Relaxed structures from a DFT study of these cases:
- methylsilane adsorbed on Si(100)-(2×1), with one H on each dimer atom
- the reaction SiH3Me → SiH2Me* + H* (opening one of the surface's Si-Si bonds; SiH3Me = methylsilane) on Si(100)-(2×1), with one H on each dimer atom
- the reaction Si-H* + SiH3Me → Si-SiH2Me* + H2 (SiH3Me = methylsilane) on Si(100)-(2×1), with one H on each dimer atom

They can include metastable forms and reference structures, such as a clean host or a free molecule. Learned potentials proposed many of the starting structures, and made any amorphous part.

A slab (CH30Si57), relaxed in r2SCAN+rVV10 with the first 32 atoms held:
88
Lattice="10.8715 0 0 0 10.8715 0 0 0 27.5" pbc="T T F"
H 0.806 0.806 6.006
H 6.239 0.804 6
H 1.912 1.912 6.006
H 7.35 1.914 6
H 3.524 3.524 6.006
H 8.957 3.522 6
H 4.63 4.63 6.006
H 10.068 4.632 6
H 0.804 6.239 6
H 6.242 6.242 6.006
H 7.348 7.348 6.006
H 1.914 7.35 6
H 3.522 8.957 6
H 8.959 8.959 6.006
H 4.632 10.068 6
H 10.066 10.066 6.006
Si 0 0 6.928
Si 5.436 0 6.928
Si 2.718 2.718 6.928
Si 8.154 2.718 6.928
Si 0 5.436 6.928
Si 5.436 5.436 6.928
Si 2.718 8.154 6.928
Si 8.154 8.154 6.928
Si 4.077 1.359 8.287
Si 9.513 1.359 8.287
Si 1.359 4.077 8.287
Si 6.795 4.077 8.287
Si 4.077 6.795 8.287
Si 9.513 6.795 8.287
Si 1.359 9.513 8.287
Si 6.795 9.513 8.287
Si 8.131 0.023 9.644
Si 5.458 2.695 9.644
Si 10.849 2.742 9.644
Si 8.178 5.413 9.643
Si 2.694 5.46 9.644
Si 0.024 8.13 9.644
Si 5.413 8.177 9.643
Si 2.741 10.849 9.643
Si 1.36 1.361 10.917
Si 4.074 4.076 10.918
Si 6.796 6.795 10.916
Si 9.512 9.511 10.918
Si 6.795 1.359 11.083
Si 9.517 4.081 11.085
Si 1.358 6.793 11.087
Si 4.075 9.511 11.083
Si 0 0.001 12.23
Si 2.715 2.72 12.237
Si 5.435 5.437 12.228
Si 8.156 8.151 12.235
Si 8.157 2.72 12.478
Si 0.002 5.437 12.495
Si 2.716 8.152 12.486
Si 5.434 10.87 12.481
Si 9.591 1.287 13.718
Si 4 1.432 13.722
Si 1.437 4 13.739
Si 6.721 4.154 13.715
Si 4.154 6.716 13.723
Si 9.437 6.873 13.736
Si 6.868 9.436 13.721
Si 1.281 9.591 13.724
Si 2.211 0.506 14.944
Si 0.506 2.206 14.948
Si 4.939 3.218 14.935
Si 3.241 4.919 14.942
Si 7.641 5.942 14.94
Si 5.941 7.647 14.942
Si 10.355 8.677 14.94
Si 8.653 10.375 14.934
H 2.589 0.125 16.338
H 0.12 2.567 16.343
H 5.32 2.843 16.33
H 2.9 5.291 16.346
H 0.074 5.526 16.327
H 8.002 5.552 16.333
H 5.564 8.023 16.337
H 10.726 8.335 16.345
H 8.277 10.752 16.33
Si 0.383 5.75 17.767
H 1.41 6.819 17.859
H 0.968 4.495 18.307
H 9.263 7.126 18.303
H 8.975 5.427 18.685
C 9.719 6.225 18.717
H 9.962 6.419 19.764

A slab (CH30Si57), relaxed in r2SCAN+rVV10 with the first 32 atoms held:
88
Lattice="10.8715 0 0 0 10.8715 0 0 0 27.5" pbc="T T F"
H 0.806 0.806 6.006
H 6.239 0.804 6
H 1.912 1.912 6.006
H 7.35 1.914 6
H 3.524 3.524 6.006
H 8.957 3.522 6
H 4.63 4.63 6.006
H 10.068 4.632 6
H 0.804 6.239 6
H 6.242 6.242 6.006
H 7.348 7.348 6.006
H 1.914 7.35 6
H 3.522 8.957 6
H 8.959 8.959 6.006
H 4.632 10.068 6
H 10.066 10.066 6.006
Si 0 0 6.928
Si 5.436 0 6.928
Si 2.718 2.718 6.928
Si 8.154 2.718 6.928
Si 0 5.436 6.928
Si 5.436 5.436 6.928
Si 2.718 8.154 6.928
Si 8.154 8.154 6.928
Si 4.077 1.359 8.287
Si 9.513 1.359 8.287
Si 1.359 4.077 8.287
Si 6.795 4.077 8.287
Si 4.077 6.795 8.287
Si 9.513 6.795 8.287
Si 1.359 9.513 8.287
Si 6.795 9.513 8.287
Si 8.13 0.023 9.644
Si 5.459 2.693 9.643
Si 10.849 2.741 9.643
Si 8.177 5.414 9.643
Si 2.694 5.459 9.643
Si 0.022 8.131 9.644
Si 5.413 8.178 9.644
Si 2.743 10.848 9.643
Si 1.362 1.36 10.915
Si 4.076 4.074 10.914
Si 6.796 6.798 10.918
Si 9.511 9.512 10.919
Si 6.793 1.356 11.085
Si 9.513 4.078 11.082
Si 1.359 6.796 11.083
Si 4.079 9.515 11.086
Si 0.004 -0.001 12.228
Si 2.719 2.716 12.234
Si 5.436 5.434 12.225
Si 8.149 8.159 12.241
Si 5.437 -0.001 12.494
Si 8.153 2.717 12.48
Si -0.001 5.438 12.483
Si 2.718 8.156 12.482
Si 9.591 1.283 13.714
Si 3.999 1.435 13.732
Si 1.435 4.002 13.721
Si 6.719 4.153 13.718
Si 4.154 6.716 13.713
Si 9.436 6.872 13.725
Si 6.869 9.438 13.744
Si 1.284 9.591 13.724
Si 2.205 0.512 14.946
Si 0.503 2.214 14.937
Si 4.927 3.232 14.937
Si 3.224 4.932 14.937
Si 7.647 5.938 14.94
Si 5.939 7.634 14.942
Si 10.369 8.661 14.943
Si 8.672 10.369 14.943
H 2.567 0.139 16.345
H 0.12 2.591 16.331
H 5.31 2.869 16.332
H 2.85 5.313 16.332
H 8.022 5.557 16.335
H 5.537 7.972 16.338
H 10.747 8.286 16.337
H 8.33 10.77 16.339
H 5.477 10.816 16.398
Si 5.589 10.564 17.862
H 6.678 9.578 18.079
H 4.313 9.958 18.322
H 6.868 1.737 18.416
H 5.139 1.995 18.667
C 5.95 1.275 18.785
H 6.075 1.077 19.85

A slab (CH30Si57), relaxed in r2SCAN+rVV10 with the first 32 atoms held:
88
Lattice="10.8715 0 0 0 10.8715 0 0 0 27.5" pbc="T T F"
H 0.806 0.806 6.006
H 6.239 0.804 6
H 1.912 1.912 6.006
H 7.35 1.914 6
H 3.524 3.524 6.006
H 8.957 3.522 6
H 4.63 4.63 6.006
H 10.068 4.632 6
H 0.804 6.239 6
H 6.242 6.242 6.006
H 7.348 7.348 6.006
H 1.914 7.35 6
H 3.522 8.957 6
H 8.959 8.959 6.006
H 4.632 10.068 6
H 10.066 10.066 6.006
Si 0 0 6.928
Si 5.436 0 6.928
Si 2.718 2.718 6.928
Si 8.154 2.718 6.928
Si 0 5.436 6.928
Si 5.436 5.436 6.928
Si 2.718 8.154 6.928
Si 8.154 8.154 6.928
Si 4.077 1.359 8.287
Si 9.513 1.359 8.287
Si 1.359 4.077 8.287
Si 6.795 4.077 8.287
Si 4.077 6.795 8.287
Si 9.513 6.795 8.287
Si 1.359 9.513 8.287
Si 6.795 9.513 8.287
Si 8.129 0.024 9.644
Si 5.459 2.694 9.644
Si 10.85 2.741 9.643
Si 8.177 5.413 9.643
Si 2.695 5.458 9.644
Si 0.023 8.131 9.644
Si 5.413 8.179 9.643
Si 2.742 10.849 9.644
Si 1.362 1.36 10.918
Si 4.076 4.075 10.919
Si 6.795 6.797 10.915
Si 9.51 9.512 10.916
Si 6.793 1.358 11.086
Si 9.512 4.076 11.082
Si 1.36 6.794 11.083
Si 4.08 9.516 11.085
Si 10.87 0.001 12.226
Si 2.722 2.714 12.24
Si 5.435 5.439 12.228
Si 8.152 8.155 12.234
Si 5.436 0.002 12.494
Si 8.153 2.717 12.483
Si 0 5.434 12.482
Si 2.72 8.155 12.48
Si 9.59 1.282 13.721
Si 4.001 1.434 13.743
Si 1.434 4 13.724
Si 6.718 4.157 13.718
Si 4.155 6.722 13.721
Si 9.437 6.869 13.721
Si 6.871 9.435 13.732
Si 1.283 9.59 13.714
Si 2.203 0.502 14.945
Si 0.505 2.21 14.944
Si 4.926 3.241 14.939
Si 3.22 4.938 14.938
Si 7.647 5.942 14.94
Si 5.944 7.643 14.947
Si 10.372 8.656 14.934
Si 8.672 10.357 14.936
H 2.554 0.103 16.339
H 0.123 2.586 16.338
H 5.312 2.906 16.341
H 2.847 5.315 16.334
H 8.024 5.558 16.334
H 5.565 8.01 16.344
H 10.751 8.283 16.33
H 8.315 10.73 16.336
H 5.542 0.129 16.443
Si 5.405 0.358 17.909
H 4.171 1.152 18.133
H 7.074 2.183 18.077
H 7.791 0.636 18.533
C 6.891 1.247 18.608
H 5.232 9.905 18.56
H 6.729 1.482 19.661

A slab (CH30Si57), relaxed in r2SCAN+rVV10 with the first 32 atoms held:
88
Lattice="10.8715 0 0 0 10.8715 0 0 0 27.5" pbc="T T F"
H 0.806 0.806 6.006
H 6.239 0.804 6
H 1.912 1.912 6.006
H 7.35 1.914 6
H 3.524 3.524 6.006
H 8.957 3.522 6
H 4.63 4.63 6.006
H 10.068 4.632 6
H 0.804 6.239 6
H 6.242 6.242 6.006
H 7.348 7.348 6.006
H 1.914 7.35 6
H 3.522 8.957 6
H 8.959 8.959 6.006
H 4.632 10.068 6
H 10.066 10.066 6.006
Si 0 0 6.928
Si 5.436 0 6.928
Si 2.718 2.718 6.928
Si 8.154 2.718 6.928
Si 0 5.436 6.928
Si 5.436 5.436 6.928
Si 2.718 8.154 6.928
Si 8.154 8.154 6.928
Si 4.077 1.359 8.287
Si 9.513 1.359 8.287
Si 1.359 4.077 8.287
Si 6.795 4.077 8.287
Si 4.077 6.795 8.287
Si 9.513 6.795 8.287
Si 1.359 9.513 8.287
Si 6.795 9.513 8.287
Si 8.129 0.023 9.643
Si 5.459 2.694 9.644
Si 10.849 2.741 9.644
Si 8.177 5.414 9.644
Si 2.695 5.459 9.643
Si 0.023 8.131 9.643
Si 5.413 8.178 9.644
Si 2.742 10.848 9.644
Si 1.361 1.36 10.918
Si 4.077 4.076 10.917
Si 6.796 6.797 10.918
Si 9.511 9.512 10.917
Si 6.791 1.355 11.085
Si 9.513 4.077 11.083
Si 1.361 6.797 11.083
Si 4.079 9.514 11.087
Si -0.001 0 12.229
Si 2.721 2.716 12.236
Si 5.435 5.437 12.229
Si 8.152 8.157 12.237
Si 8.152 2.715 12.479
Si 0.002 5.438 12.481
Si 2.72 8.155 12.486
Si 5.435 10.87 12.495
Si 9.585 1.281 13.719
Si 3.999 1.435 13.737
Si 1.436 4.004 13.722
Si 6.718 4.151 13.717
Si 4.156 6.718 13.725
Si 9.44 6.872 13.722
Si 6.873 9.435 13.738
Si 1.281 9.59 13.723
Si 2.194 0.516 14.939
Si 0.497 2.219 14.935
Si 4.93 3.231 14.942
Si 3.225 4.931 14.944
Si 7.655 5.933 14.936
Si 5.953 7.632 14.943
Si 10.367 8.66 14.944
Si 8.667 10.365 14.948
H 2.533 0.144 16.344
H 0.121 2.594 16.332
H 5.319 2.869 16.336
H 2.848 5.308 16.339
H 8.031 5.553 16.331
H 5.583 7.974 16.347
H 10.749 8.282 16.337
H 8.305 10.75 16.344
H 5.341 10.809 16.331
H 4.042 9.445 17.831
Si 5.095 10.49 17.765
H 3.688 1.596 18.277
H 6.349 9.923 18.324
C 4.577 1.14 18.716
H 5.37 1.889 18.723
H 4.347 0.881 19.751

A slab (CH30Si57), relaxed in r2SCAN+rVV10 with the first 32 atoms held:
88
Lattice="10.8715 0 0 0 10.8715 0 0 0 27.5" pbc="T T F"
H 0.806 0.806 6.006
H 6.239 0.804 6
H 1.912 1.912 6.006
H 7.35 1.914 6
H 3.524 3.524 6.006
H 8.957 3.522 6
H 4.63 4.63 6.006
H 10.068 4.632 6
H 0.804 6.239 6
H 6.242 6.242 6.006
H 7.348 7.348 6.006
H 1.914 7.35 6
H 3.522 8.957 6
H 8.959 8.959 6.006
H 4.632 10.068 6
H 10.066 10.066 6.006
Si 0 0 6.928
Si 5.436 0 6.928
Si 2.718 2.718 6.928
Si 8.154 2.718 6.928
Si 0 5.436 6.928
Si 5.436 5.436 6.928
Si 2.718 8.154 6.928
Si 8.154 8.154 6.928
Si 4.077 1.359 8.287
Si 9.513 1.359 8.287
Si 1.359 4.077 8.287
Si 6.795 4.077 8.287
Si 4.077 6.795 8.287
Si 9.513 6.795 8.287
Si 1.359 9.513 8.287
Si 6.795 9.513 8.287
Si 8.131 0.023 9.644
Si 5.458 2.695 9.644
Si 10.849 2.742 9.643
Si 8.178 5.413 9.643
Si 2.694 5.459 9.644
Si 0.024 8.13 9.644
Si 5.413 8.177 9.643
Si 2.741 10.849 9.643
Si 1.36 1.361 10.917
Si 4.075 4.076 10.919
Si 6.796 6.795 10.916
Si 9.512 9.511 10.918
Si 6.794 1.359 11.083
Si 9.517 4.081 11.084
Si 1.358 6.793 11.087
Si 4.075 9.511 11.083
Si 0.001 0 12.229
Si 2.715 2.72 12.238
Si 5.437 5.436 12.23
Si 8.154 8.151 12.235
Si 8.157 2.721 12.478
Si 0.002 5.437 12.495
Si 2.717 8.152 12.487
Si 5.433 10.87 12.481
Si 9.59 1.287 13.717
Si 4 1.431 13.723
Si 1.435 4 13.739
Si 6.724 4.155 13.719
Si 4.156 6.717 13.724
Si 9.435 6.872 13.734
Si 6.867 9.436 13.721
Si 1.281 9.591 13.725
Si 2.21 0.507 14.945
Si 0.504 2.206 14.948
Si 4.941 3.216 14.935
Si 3.243 4.917 14.939
Si 7.644 5.942 14.948
Si 5.943 7.646 14.943
Si 10.352 8.677 14.937
Si 8.652 10.376 14.933
H 2.588 0.126 16.339
H 0.114 2.568 16.342
H 5.318 2.842 16.331
H 2.906 5.283 16.345
H 8.012 5.56 16.343
H 5.561 8.025 16.337
H 10.713 8.33 16.341
H 8.278 10.754 16.329
H 0.219 5.658 16.433
Si 0.364 5.634 17.915
H 2.484 6.915 18.089
H 0.901 4.301 18.295
H 1.088 7.977 18.298
H 9.879 5.778 18.503
C 1.49 6.99 18.533
H 1.599 6.921 19.617

A slab (CH30Si57), relaxed in r2SCAN+rVV10 with the first 32 atoms held:
88
Lattice="10.8715 0 0 0 10.8715 0 0 0 27.5" pbc="T T F"
H 0.806 0.806 6.006
H 6.239 0.804 6
H 1.912 1.912 6.006
H 7.35 1.914 6
H 3.524 3.524 6.006
H 8.957 3.522 6
H 4.63 4.63 6.006
H 10.068 4.632 6
H 0.804 6.239 6
H 6.242 6.242 6.006
H 7.348 7.348 6.006
H 1.914 7.35 6
H 3.522 8.957 6
H 8.959 8.959 6.006
H 4.632 10.068 6
H 10.066 10.066 6.006
Si 0 0 6.928
Si 5.436 0 6.928
Si 2.718 2.718 6.928
Si 8.154 2.718 6.928
Si 0 5.436 6.928
Si 5.436 5.436 6.928
Si 2.718 8.154 6.928
Si 8.154 8.154 6.928
Si 4.077 1.359 8.287
Si 9.513 1.359 8.287
Si 1.359 4.077 8.287
Si 6.795 4.077 8.287
Si 4.077 6.795 8.287
Si 9.513 6.795 8.287
Si 1.359 9.513 8.287
Si 6.795 9.513 8.287
Si 8.13 0.023 9.644
Si 5.458 2.695 9.644
Si 10.848 2.742 9.644
Si 8.179 5.413 9.643
Si 2.694 5.459 9.644
Si 0.023 8.129 9.643
Si 5.413 8.178 9.644
Si 2.741 10.85 9.644
Si 1.36 1.361 10.918
Si 4.075 4.076 10.918
Si 6.798 6.795 10.916
Si 9.512 9.51 10.916
Si 6.794 1.36 11.084
Si 9.514 4.078 11.086
Si 1.357 6.793 11.085
Si 4.077 9.514 11.083
Si 2.716 2.72 12.239
Si 5.439 5.435 12.226
Si 8.155 8.153 12.236
Si 0.001 10.869 12.228
Si 5.435 0.002 12.485
Si 8.153 2.719 12.483
Si -0.001 5.436 12.492
Si 2.716 8.154 12.481
Si 9.59 1.28 13.716
Si 4 1.436 13.728
Si 1.433 4.001 13.738
Si 6.718 4.155 13.723
Si 4.156 6.719 13.712
Si 9.435 6.871 13.734
Si 6.871 9.437 13.724
Si 1.282 9.589 13.722
Si 2.212 0.503 14.945
Si 0.505 2.199 14.943
Si 4.931 3.226 14.946
Si 3.235 4.934 14.937
Si 7.638 5.946 14.945
Si 5.937 7.649 14.939
Si 10.365 8.667 14.945
Si 8.661 10.368 14.941
H 2.586 0.124 16.339
H 0.109 2.547 16.337
H 5.309 2.854 16.341
H 2.883 5.342 16.328
H 7.997 5.57 16.343
H 5.554 8.024 16.332
H 10.748 8.301 16.341
H 8.285 10.75 16.334
H 0.303 5.48 16.659
H 10.022 4.51 17.58
C 10.821 5.248 17.666
H 1.975 3.404 18.133
H 10.394 6.158 18.09
Si 1.335 4.601 18.741
H 2.384 5.634 18.937
H 0.807 4.214 20.075

A slab (CH30Si57), relaxed in r2SCAN+rVV10 with the first 32 atoms held:
88
Lattice="10.8715 0 0 0 10.8715 0 0 0 27.5" pbc="T T F"
H 0.806 0.806 6.006
H 6.239 0.804 6
H 1.912 1.912 6.006
H 7.35 1.914 6
H 3.524 3.524 6.006
H 8.957 3.522 6
H 4.63 4.63 6.006
H 10.068 4.632 6
H 0.804 6.239 6
H 6.242 6.242 6.006
H 7.348 7.348 6.006
H 1.914 7.35 6
H 3.522 8.957 6
H 8.959 8.959 6.006
H 4.632 10.068 6
H 10.066 10.066 6.006
Si 0 0 6.928
Si 5.436 0 6.928
Si 2.718 2.718 6.928
Si 8.154 2.718 6.928
Si 0 5.436 6.928
Si 5.436 5.436 6.928
Si 2.718 8.154 6.928
Si 8.154 8.154 6.928
Si 4.077 1.359 8.287
Si 9.513 1.359 8.287
Si 1.359 4.077 8.287
Si 6.795 4.077 8.287
Si 4.077 6.795 8.287
Si 9.513 6.795 8.287
Si 1.359 9.513 8.287
Si 6.795 9.513 8.287
Si 8.133 0.022 9.641
Si 5.462 2.692 9.645
Si 10.865 2.736 9.643
Si 8.157 5.421 9.644
Si 2.693 5.461 9.646
Si 0.026 8.129 9.644
Si 5.418 8.161 9.642
Si 2.733 10.869 9.644
Si 4.077 4.077 10.917
Si 9.514 9.511 10.916
Si 1.382 1.388 10.961
Si 9.513 4.08 11.039
Si 6.767 6.772 10.961
Si 4.074 9.513 11.039
Si 6.799 1.355 11.082
Si 1.359 6.795 11.09
Si 0.006 0.002 12.232
Si 8.152 8.148 12.232
Si 2.758 2.759 12.298
Si 5.395 5.397 12.298
Si 8.188 2.723 12.448
Si 5.431 10.838 12.447
Si 10.845 5.42 12.456
Si 2.734 8.181 12.456
Si 9.595 1.286 13.717
Si 4.029 1.386 13.719
Si 1.402 4.029 13.743
Si 6.768 4.125 13.719
Si 4.125 6.753 13.742
Si 9.436 6.867 13.719
Si 6.868 9.43 13.716
Si 1.287 9.589 13.719
Si 2.215 0.502 14.946
Si 7.652 5.939 14.946
Si 10.358 8.668 14.93
Si 8.656 10.37 14.928
Si 0.508 2.209 14.951
Si 5.45 2.703 15.036
Si 5.945 7.646 14.95
Si 2.543 5.612 15.062
H 1.485 6.669 15.215
H 6.338 1.816 15.844
H 4.647 3.505 15.997
H 2.586 0.12 16.342
H 0.121 2.567 16.348
H 8.033 5.568 16.342
H 5.586 8.034 16.348
H 10.716 8.31 16.335
H 8.284 10.742 16.325
Si 3.039 5.131 17.312
H 2.767 3.699 17.614
H 4.476 5.394 17.597
H 2.145 7.287 18.145
H 0.898 6.041 18.169
C 1.954 6.236 18.366
H 2.141 6.069 19.429

A slab (CH28Si57), relaxed in r2SCAN+rVV10 with the first 32 atoms held:
86
Lattice="10.8715 0 0 0 10.8715 0 0 0 27.5" pbc="T T F"
H 0.806 0.806 6.006
H 6.239 0.804 6
H 1.912 1.912 6.006
H 7.35 1.914 6
H 3.524 3.524 6.006
H 8.957 3.522 6
H 4.63 4.63 6.006
H 10.068 4.632 6
H 0.804 6.239 6
H 6.242 6.242 6.006
H 7.348 7.348 6.006
H 1.914 7.35 6
H 3.522 8.957 6
H 8.959 8.959 6.006
H 4.632 10.068 6
H 10.066 10.066 6.006
Si 0 0 6.928
Si 5.436 0 6.928
Si 2.718 2.718 6.928
Si 8.154 2.718 6.928
Si 0 5.436 6.928
Si 5.436 5.436 6.928
Si 2.718 8.154 6.928
Si 8.154 8.154 6.928
Si 4.077 1.359 8.287
Si 9.513 1.359 8.287
Si 1.359 4.077 8.287
Si 6.795 4.077 8.287
Si 4.077 6.795 8.287
Si 9.513 6.795 8.287
Si 1.359 9.513 8.287
Si 6.795 9.513 8.287
Si 8.131 0.023 9.644
Si 5.459 2.693 9.641
Si 10.848 2.742 9.646
Si 8.18 5.412 9.641
Si 2.695 5.459 9.643
Si 0.023 8.129 9.642
Si 5.413 8.179 9.644
Si 2.74 10.85 9.643
Si 1.359 1.359 10.92
Si 4.077 4.075 10.915
Si 6.802 6.796 10.91
Si 9.512 9.511 10.917
Si 6.793 1.36 11.085
Si 9.511 4.077 11.087
Si 1.357 6.794 11.084
Si 4.076 9.516 11.085
Si 2.715 2.723 12.236
Si 5.447 5.433 12.217
Si 8.151 8.156 12.235
Si 0.002 10.867 12.232
Si 5.432 0.006 12.489
Si 8.148 2.719 12.488
Si 10.869 5.437 12.488
Si 2.717 8.152 12.482
Si 9.588 1.279 13.717
Si 3.996 1.444 13.732
Si 1.438 4.009 13.731
Si 6.709 4.155 13.729
Si 4.158 6.705 13.696
Si 9.432 6.872 13.729
Si 6.866 9.437 13.728
Si 1.282 9.585 13.73
Si 2.208 0.506 14.945
Si 0.503 2.208 14.936
Si 7.638 5.947 14.946
Si 5.93 7.644 14.936
Si 10.358 8.665 14.947
Si 8.655 10.368 14.943
Si 4.909 3.243 14.957
Si 3.211 4.96 14.966
H 2.582 0.132 16.341
H 0.11 2.558 16.333
H 5.296 2.861 16.348
H 8.012 5.573 16.344
H 5.541 8.017 16.328
H 10.724 8.294 16.347
H 8.283 10.749 16.339
H 0.134 5.503 16.835
H 2.557 7.38 16.785
Si 2.574 5.906 17.022
C 0.886 5.356 17.613
H 0.883 4.301 17.886
H 3.611 5.635 18.055
H 0.583 5.938 18.486

A slab (CH28Si57), relaxed in r2SCAN+rVV10 with the first 32 atoms held:
86
Lattice="10.8715 0 0 0 10.8715 0 0 0 27.5" pbc="T T F"
H 0.806 0.806 6.006
H 6.239 0.804 6
H 1.912 1.912 6.006
H 7.35 1.914 6
H 3.524 3.524 6.006
H 8.957 3.522 6
H 4.63 4.63 6.006
H 10.068 4.632 6
H 0.804 6.239 6
H 6.242 6.242 6.006
H 7.348 7.348 6.006
H 1.914 7.35 6
H 3.522 8.957 6
H 8.959 8.959 6.006
H 4.632 10.068 6
H 10.066 10.066 6.006
Si 0 0 6.928
Si 5.436 0 6.928
Si 2.718 2.718 6.928
Si 8.154 2.718 6.928
Si 0 5.436 6.928
Si 5.436 5.436 6.928
Si 2.718 8.154 6.928
Si 8.154 8.154 6.928
Si 4.077 1.359 8.287
Si 9.513 1.359 8.287
Si 1.359 4.077 8.287
Si 6.795 4.077 8.287
Si 4.077 6.795 8.287
Si 9.513 6.795 8.287
Si 1.359 9.513 8.287
Si 6.795 9.513 8.287
Si 8.13 0.024 9.644
Si 5.457 2.696 9.644
Si 10.849 2.741 9.644
Si 8.179 5.412 9.643
Si 2.694 5.46 9.645
Si 0.024 8.129 9.643
Si 5.413 8.177 9.643
Si 2.742 10.848 9.644
Si 1.36 1.359 10.917
Si 4.075 4.078 10.92
Si 6.797 6.795 10.914
Si 9.513 9.511 10.914
Si 6.792 1.361 11.083
Si 9.515 4.079 11.085
Si 1.359 6.795 11.087
Si 4.075 9.511 11.085
Si 2.714 2.72 12.236
Si 5.437 5.439 12.23
Si 8.155 8.154 12.23
Si 0.002 10.868 12.228
Si 5.432 0.001 12.483
Si 8.152 2.721 12.48
Si 0.001 5.438 12.491
Si 2.717 8.153 12.489
Si 9.585 1.28 13.711
Si 3.996 1.436 13.726
Si 1.44 4.004 13.734
Si 6.719 4.158 13.722
Si 4.153 6.712 13.724
Si 9.434 6.874 13.728
Si 6.869 9.436 13.718
Si 1.28 9.589 13.729
Si 2.206 0.51 14.946
Si 0.497 2.208 14.933
Si 4.927 3.23 14.934
Si 7.643 5.947 14.945
Si 5.94 7.651 14.941
Si 10.357 8.667 14.945
Si 8.655 10.369 14.936
Si 3.224 4.934 14.969
H 2.58 0.138 16.344
H 0.087 2.57 16.322
H 5.313 2.848 16.327
H 8.02 5.567 16.339
H 5.573 8.045 16.333
H 10.725 8.3 16.344
H 8.276 10.753 16.329
Si 2.766 5.529 17.187
H 1.659 6.525 17.204
H 3.983 6.205 17.716
H 1.398 3.601 17.947
H 3.118 3.287 18.191
C 2.341 4.051 18.256
H 2.249 4.354 19.301
